Relaxed crystal structures

Ta6Nb3Te2S3 (P21/m), relaxed in r2SCAN:
{"group": "P2_1/m", "cell": {"a": 12.295, "b": 3.427, "c": 13.659, "beta": 112.01}, "sites": [["Ta", "2e", 0.0185, 0.25, 0.0905], ["Ta", "2e", 0.1767, 0.25, 0.9503], ["Ta", "2e", 0.248, 0.25, 0.3077], ["Ta", "2e", 0.784, 0.25, 0.8684], ["Ta", "2e", 0.8354, 0.25, 0.2217], ["Ta", "2e", 0.954, 0.25, 0.7352], ["Nb", "2e", 0.0557, 0.25, 0.4377], ["Nb", "2e", 0.4058, 0.25, 0.9118], ["Nb", "2e", 0.4202, 0.25, 0.1506], ["Te", "2e", 0.5582, 0.25, 0.6701], ["Te", "2e", 0.745, 0.25, 0.5222], ["S", "2e", 0.1068, 0.25, 0.6345], ["S", "2e", 0.6383, 0.25, 0.2314], ["S", "2e", 0.6619, 0.25, 0.9892]]}

TaTe5 (Cmcm), relaxed in r2SCAN:
{"group": "Cmcm", "cell": {"a": 3.827, "b": 14.958, "c": 14.098}, "sites": [["Ta", "4c", 0, 0.2041, 0.25], ["Te", "4c", 0, 0.8451, 0.25], ["Te", "8f", 0, 0.2958, 0.0682], ["Te", "8f", 0, 0.4096, 0.6536]]}

NbTe5 (Cmcm), relaxed in r2SCAN:
{"group": "Cmcm", "cell": {"a": 3.94, "b": 15.212, "c": 13.774}, "sites": [["Nb", "4c", 0, 0.193, 0.25], ["Te", "4c", 0, 0.833, 0.25], ["Te", "8f", 0, 0.2891, 0.0685], ["Te", "8f", 0, 0.4193, 0.6525]]}

Nb2S (C2/m), relaxed in r2SCAN:
{"group": "C2/m", "cell": {"a": 13.767, "b": 3.368, "c": 9.163, "beta": 93.08}, "sites": [["Nb", "4i", 0.0809, 0, 0.3893], ["Nb", "4i", 0.2112, 0, 0.1187], ["Nb", "4i", 0.2595, 0, 0.6231], ["Nb", "4i", 0.4109, 0, 0.344], ["S", "4i", 0.1507, 0, 0.8565], ["S", "4i", 0.4224, 0, 0.812]]}

Nb2S (P4/nmm), relaxed in r2SCAN:
{"group": "P4/nmm", "origin": 2, "cell": {"a": 3.343, "c": 9.483}, "sites": [["Nb", "2c", 0.25, 0.25, 0.081], ["Nb", "2c", 0.25, 0.25, 0.7364], ["S", "2c", 0.25, 0.25, 0.3617]]}

TaNb7 (I4/mmm), relaxed in r2SCAN:
{"group": "I4/mmm", "cell": {"a": 4.676, "c": 13.201}, "sites": [["Ta", "2a", 0, 0, 0], ["Nb", "2b", 0, 0, 0.5], ["Nb", "4e", 0, 0, 0.248], ["Nb", "8g", 0, 0.5, 0.1252]]}

Nb3Te2 (I4/mmm), relaxed in r2SCAN:
{"group": "I4/mmm", "cell": {"a": 3.514, "c": 18.88}, "sites": [["Nb", "2a", 0, 0, 0], ["Nb", "4e", 0, 0, 0.42], ["Te", "4e", 0, 0, 0.1583]]}

NbTe2 (C2/m), relaxed in r2SCAN:
{"group": "C2/m", "cell": {"a": 19.56, "b": 3.693, "c": 9.622, "beta": 134.23}, "sites": [["Nb", "2a", 0, 0, 0], ["Nb", "4i", 0.6382, 0, 0.9872], ["Te", "4i", 0.6463, 0, 0.2764], ["Te", "4i", 0.2936, 0, 0.2038], ["Te", "4i", 0.9935, 0, 0.2905]]}
